Relaxed structures from a DFT study of B in place of Ga paired with Sc in place of Ga at the 180° domain wall on (10-10) in wurtzite GaN

They can include metastable forms and reference structures, such as a clean host or a free molecule. Learned potentials proposed many of the starting structures, and made any amorphous part.

The defect with the wall at one place (BGa106N108Sc), relaxed in r2SCAN+rVV10:
216
Lattice="10.3488 0 0 0 9.5308 0 0.0003 1.5883 24.8542" pbc="T T T"
N 2.862 2.298 0.969
Ga 4.842 2.297 0.978
N 8.036 2.298 0.961
Ga 10.017 2.299 0.972
N 2.862 5.473 0.968
Ga 4.842 5.473 0.977
N 8.036 5.473 0.96
Ga 10.017 5.471 0.969
N 2.862 8.651 0.969
Ga 4.842 8.651 0.978
N 8.036 8.651 0.962
Ga 10.016 8.651 0.972
Ga 2.234 0.709 1.849
Ga 7.409 0.709 1.844
Ga 7.41 3.886 1.845
Ga 2.234 7.062 1.848
Ga 7.409 7.062 1.843
N 0.292 0.709 1.862
N 5.467 0.709 1.866
N 0.292 3.886 1.866
Ga 2.234 3.886 1.851
N 5.468 3.885 1.868
N 0.292 7.061 1.86
N 5.467 7.061 1.865
N 2.865 0.711 3.696
Ga 4.812 0.71 3.703
N 8.04 0.711 3.691
Ga 9.987 0.711 3.7
N 2.865 3.889 3.699
Ga 4.812 3.888 3.705
N 8.04 3.889 3.693
Ga 9.987 3.89 3.705
N 2.866 7.064 3.695
Ga 4.812 7.064 3.702
N 8.04 7.064 3.689
Ga 9.986 7.064 3.697
N 0.278 2.299 4.614
Ga 2.228 2.299 4.613
N 5.452 2.299 4.616
Ga 7.403 2.299 4.608
N 0.277 5.481 4.618
Ga 2.228 5.478 4.615
N 5.452 5.477 4.617
Ga 7.403 5.478 4.609
N 0.277 8.65 4.611
Ga 2.228 8.652 4.611
N 5.452 8.652 4.615
Ga 7.402 8.652 4.606
N 8.036 2.301 6.446
N 8.035 5.482 6.448
N 2.861 8.653 6.45
N 8.033 8.653 6.444
Ga 9.983 8.65 6.446
N 2.858 2.3 6.454
Ga 4.809 2.3 6.452
Ga 9.986 2.302 6.451
N 2.859 5.482 6.457
Ga 4.81 5.479 6.453
Ga 9.985 5.489 6.457
Ga 4.81 8.653 6.451
N 0.27 0.703 7.359
Ga 2.22 0.709 7.367
N 5.445 0.711 7.368
Ga 7.394 0.712 7.359
N 0.271 3.898 7.359
Ga 2.219 3.891 7.368
N 5.446 3.889 7.368
Ga 7.396 3.891 7.361
N 0.27 7.077 7.392
Ga 2.22 7.071 7.377
N 5.445 7.067 7.375
Ga 7.397 7.068 7.367
N 2.859 0.702 9.204
Ga 4.806 0.706 9.205
N 8.023 0.713 9.197
Ga 9.977 0.71 9.192
N 2.858 3.894 9.208
Ga 4.806 3.894 9.204
N 8.028 3.889 9.198
Ga 9.983 3.895 9.196
N 2.85 7.077 9.22
Ga 4.804 7.069 9.212
N 8.034 7.072 9.205
Ga 9.984 7.089 9.239
N 0.291 2.296 10.055
Ga 2.221 2.294 10.101
N 5.416 2.3 10.125
Ga 7.367 2.302 10.105
N 0.264 5.483 10.13
Ga 2.211 5.479 10.119
N 5.444 5.479 10.124
Ga 7.39 5.479 10.108
Ga 2.206 8.665 10.142
N 5.44 8.654 10.132
Ga 7.39 8.657 10.116
N 0.256 8.691 10.197
N 7.973 2.294 11.943
N 8.033 5.475 11.947
Sc 10.033 2.24 12.048
N 2.803 2.271 11.983
Ga 4.774 2.292 11.972
N 2.876 5.479 11.951
Ga 4.814 5.479 11.971
Ga 9.974 5.494 11.977
Ga 4.791 8.649 11.973
N 2.848 8.663 11.986
N 8.036 8.659 11.953
Ga 9.976 8.665 12.08
Ga 7.394 3.886 12.832
Ga 2.239 7.055 12.848
Ga 7.416 7.066 12.835
Ga 7.371 10.237 12.826
Ga 2.255 3.908 12.861
N 5.412 3.882 12.855
N 0.285 3.968 12.896
N 0.261 7.058 12.862
N 5.44 7.066 12.853
Ga 2.196 10.212 12.939
N 5.393 10.237 12.851
N 0.229 10.145 13.217
Ga 0.362 3.832 14.813
N 2.337 3.871 14.799
Ga 5.514 3.861 14.797
N 7.516 3.855 14.774
Ga 0.348 7.104 14.794
N 2.323 7.05 14.787
Ga 5.526 7.071 14.795
N 7.527 7.079 14.777
B 0.439 10.172 14.807
Ga 5.503 10.23 14.792
N 7.454 10.229 14.753
N 2.09 10.22 14.883
N 10.174 2.053 15.536
Ga 8.201 2.235 15.6
Ga 8.131 5.464 15.642
Ga 8.2 8.696 15.606
N 10.177 8.854 15.565
Ga 2.902 2.265 15.676
N 4.85 2.275 15.665
Ga 2.962 5.466 15.663
N 4.908 5.469 15.668
N 10.075 5.469 15.668
Ga 2.906 8.648 15.675
N 4.852 8.652 15.665
Ga 0.377 2.237 17.444
N 7.517 2.282 17.45
N 2.318 2.285 17.521
Ga 5.56 2.285 17.486
Ga 0.382 5.468 17.498
N 2.329 5.467 17.504
Ga 5.556 5.466 17.506
N 7.499 5.466 17.486
N 2.323 8.642 17.522
Ga 5.56 8.647 17.488
N 7.517 8.65 17.453
Ga 0.382 8.686 17.462
N 10.089 3.85 18.361
Ga 2.962 3.875 18.411
N 4.915 3.871 18.404
Ga 8.138 3.869 18.381
Ga 2.964 7.055 18.415
N 4.917 7.061 18.407
Ga 8.137 7.063 18.384
N 10.088 7.078 18.37
Ga 2.969 10.23 18.42
N 4.921 10.232 18.409
Ga 8.133 10.232 18.395
N 10.079 10.231 18.418
Ga 0.37 3.868 20.217
N 2.321 3.879 20.245
Ga 5.549 3.877 20.242
N 7.5 3.876 20.225
Ga 0.371 7.066 20.223
N 2.321 7.056 20.248
Ga 5.55 7.059 20.245
N 7.5 7.061 20.227
Ga 0.374 10.234 20.245
Ga 5.548 10.233 20.249
N 7.496 10.234 20.234
N 2.324 10.233 20.253
Ga 8.138 2.292 21.145
Ga 8.138 5.468 21.134
N 10.085 5.466 21.131
Ga 8.138 8.646 21.145
Ga 2.962 2.293 21.157
N 4.909 2.292 21.162
N 10.084 2.293 21.156
Ga 2.961 5.467 21.153
N 4.91 5.468 21.156
Ga 2.963 8.644 21.158
N 4.909 8.644 21.163
N 10.084 8.644 21.156
Ga 0.367 2.295 23.002
N 2.308 2.294 22.994
Ga 5.541 2.294 23.007
N 7.483 2.294 22.983
Ga 0.365 5.469 22.987
N 2.307 5.47 22.989
Ga 5.542 5.47 23.002
N 7.485 5.47 22.976
Ga 0.367 8.646 23.002
N 2.308 8.647 22.994
Ga 5.542 8.647 23.007
N 7.483 8.648 22.983
Ga 2.932 3.884 23.88
N 4.914 3.883 23.889
Ga 8.108 3.884 23.87
N 10.088 3.885 23.881
Ga 2.933 7.057 23.879
N 4.914 7.057 23.888
Ga 8.108 7.058 23.869
N 10.087 7.055 23.878
Ga 2.933 10.236 23.88
N 4.914 10.236 23.889
Ga 8.109 10.236 23.872
N 10.088 10.236 23.883

The defect with the wall at one place (BGa106N108Sc), relaxed in r2SCAN+rVV10:
216
Lattice="10.3488 0 0 0 9.5308 0 0.0003 1.5883 24.8542" pbc="T T T"
N 2.853 2.297 0.964
Ga 4.833 2.297 0.974
N 8.029 2.297 0.968
Ga 10.009 2.298 0.975
N 2.853 5.473 0.963
Ga 4.833 5.472 0.972
N 8.029 5.473 0.967
Ga 10.009 5.471 0.972
N 2.853 8.651 0.965
Ga 4.833 8.65 0.975
N 8.029 8.651 0.968
Ga 10.008 8.651 0.975
Ga 2.228 0.709 1.847
Ga 7.403 0.709 1.849
Ga 2.229 3.886 1.848
Ga 2.229 7.061 1.846
Ga 7.403 7.061 1.848
N 0.287 0.709 1.862
N 5.461 0.709 1.863
N 0.287 3.886 1.866
N 5.461 3.885 1.864
Ga 7.403 3.886 1.851
N 0.287 7.061 1.859
N 5.461 7.061 1.861
N 2.865 0.71 3.693
Ga 4.812 0.71 3.702
N 8.04 0.71 3.695
Ga 9.987 0.71 3.702
N 2.865 3.888 3.694
Ga 4.812 3.887 3.703
N 8.04 3.888 3.696
Ga 9.987 3.889 3.705
N 2.866 7.063 3.691
Ga 4.812 7.063 3.701
N 8.04 7.063 3.693
Ga 9.986 7.063 3.697
N 0.28 2.299 4.613
Ga 2.231 2.299 4.611
N 5.454 2.298 4.614
Ga 7.406 2.299 4.612
N 0.28 5.481 4.616
Ga 2.231 5.477 4.613
N 5.454 5.476 4.615
Ga 7.406 5.477 4.614
N 0.28 8.649 4.609
Ga 2.231 8.651 4.609
N 5.454 8.651 4.612
Ga 7.405 8.652 4.61
Ga 9.99 8.649 6.445
N 2.869 8.651 6.446
Ga 4.818 8.652 6.45
N 8.041 8.652 6.448
N 2.867 2.3 6.45
Ga 4.817 2.299 6.451
N 8.044 2.3 6.45
Ga 9.994 2.301 6.451
N 2.868 5.481 6.452
Ga 4.818 5.478 6.453
N 8.042 5.48 6.452
Ga 9.992 5.488 6.455
N 0.281 0.701 7.356
Ga 2.231 0.707 7.364
N 5.457 0.71 7.366
Ga 7.406 0.71 7.367
N 0.282 3.898 7.356
Ga 2.231 3.89 7.367
N 5.457 3.888 7.368
Ga 7.407 3.889 7.368
N 0.281 7.074 7.389
Ga 2.232 7.069 7.374
N 5.456 7.066 7.373
Ga 7.407 7.067 7.375
N 2.877 0.7 9.197
Ga 4.822 0.704 9.201
N 8.041 0.712 9.205
Ga 9.993 0.708 9.188
N 2.875 3.895 9.203
Ga 4.822 3.892 9.204
N 8.043 3.886 9.206
Ga 9.996 3.894 9.191
N 2.866 7.072 9.213
Ga 4.82 7.068 9.21
N 8.049 7.071 9.212
Ga 9.998 7.084 9.234
N 0.313 2.296 10.045
Ga 2.248 2.294 10.099
N 5.436 2.297 10.125
Ga 7.389 2.298 10.125
N 0.28 5.481 10.132
Ga 2.231 5.478 10.123
N 5.463 5.478 10.121
Ga 7.412 5.478 10.124
Ga 2.232 8.662 10.138
N 5.46 8.654 10.131
Ga 7.411 8.657 10.134
N 0.278 8.685 10.185
N 2.824 2.269 11.975
Ga 4.817 2.278 11.972
N 7.993 2.3 11.963
Sc 10.055 2.257 12.024
N 2.886 5.48 11.953
Ga 4.83 5.478 11.957
N 8.042 5.473 11.964
Ga 9.996 5.494 11.976
N 8.051 8.648 11.97
N 2.871 8.663 11.974
Ga 4.832 8.66 11.971
Ga 9.996 8.658 12.053
Ga 2.258 3.905 12.882
N 5.436 3.883 12.875
Ga 7.385 3.886 12.877
N 0.328 3.972 12.928
N 0.299 7.061 12.888
Ga 2.24 7.06 12.87
N 5.458 7.063 12.877
Ga 7.403 7.061 12.879
Ga 2.199 10.207 12.943
N 5.499 10.235 12.89
Ga 7.46 10.234 12.915
N 0.234 10.146 13.211
Ga 10.008 3.838 14.733
N 2.881 3.86 14.724
Ga 4.834 3.862 14.729
N 8.07 3.878 14.707
N 2.873 7.075 14.715
Ga 4.831 7.073 14.724
N 8.073 7.052 14.708
Ga 10.008 7.109 14.721
N 2.937 10.227 14.721
Ga 4.857 10.231 14.724
N 8.339 10.221 14.715
B 10.016 10.19 14.731
N 0.199 2.057 15.474
N 0.19 8.852 15.513
Ga 2.204 2.249 15.552
N 5.532 2.277 15.57
Ga 7.533 2.252 15.585
N 0.273 5.474 15.599
Ga 2.257 5.468 15.589
N 5.448 5.469 15.587
Ga 7.435 5.467 15.59
Ga 2.2 8.68 15.563
N 5.527 8.653 15.574
Ga 7.525 8.672 15.589
Ga 0.289 2.242 17.466
N 2.269 2.29 17.489
Ga 5.536 2.286 17.512
N 7.509 2.283 17.53
Ga 0.34 5.47 17.535
N 2.319 5.468 17.527
Ga 5.502 5.468 17.529
N 7.482 5.467 17.53
N 2.271 8.643 17.498
Ga 5.533 8.648 17.515
N 7.506 8.649 17.533
Ga 0.288 8.684 17.486
Ga 2.931 3.864 18.38
N 4.877 3.866 18.399
Ga 8.118 3.879 18.401
N 10.058 3.857 18.375
Ga 2.932 7.069 18.386
N 4.877 7.067 18.402
Ga 8.116 7.053 18.404
N 10.055 7.072 18.389
Ga 2.922 10.234 18.372
N 4.871 10.234 18.395
Ga 8.113 10.232 18.426
N 10.043 10.234 18.435
Ga 0.354 3.868 20.229
N 2.3 3.875 20.229
Ga 5.525 3.877 20.243
N 7.474 3.879 20.242
Ga 0.354 7.066 20.236
N 2.3 7.061 20.233
Ga 5.525 7.06 20.246
N 7.473 7.058 20.245
N 2.304 10.235 20.229
Ga 5.516 10.234 20.245
Ga 0.358 10.235 20.256
N 7.464 10.234 20.257
Ga 2.94 2.292 21.144
Ga 2.938 5.468 21.137
Ga 8.116 5.468 21.148
N 10.065 5.466 21.137
Ga 2.94 8.647 21.145
N 4.886 2.292 21.158
Ga 8.113 2.293 21.155
N 10.061 2.293 21.16
N 4.886 5.468 21.151
N 4.886 8.646 21.158
Ga 8.113 8.645 21.156
N 10.061 8.646 21.16
Ga 0.351 2.296 23.005
N 2.292 2.294 22.986
Ga 5.524 2.294 23.004
N 7.465 2.295 22.994
Ga 0.35 5.469 22.991
N 2.292 5.47 22.98
Ga 5.524 5.47 22.999
N 7.466 5.47 22.988
Ga 0.35 8.646 23.005
N 2.292 8.649 22.986
Ga 5.524 8.648 23.004
N 7.465 8.647 22.994
Ga 2.918 3.883 23.873
N 4.898 3.883 23.883
Ga 8.093 3.884 23.879
N 10.073 3.885 23.883
Ga 2.918 7.058 23.871
N 4.898 7.058 23.882
Ga 8.093 7.058 23.877
N 10.073 7.055 23.881
Ga 2.919 10.237 23.875
N 4.898 10.236 23.885
Ga 8.093 10.236 23.879
N 10.073 10.236 23.885
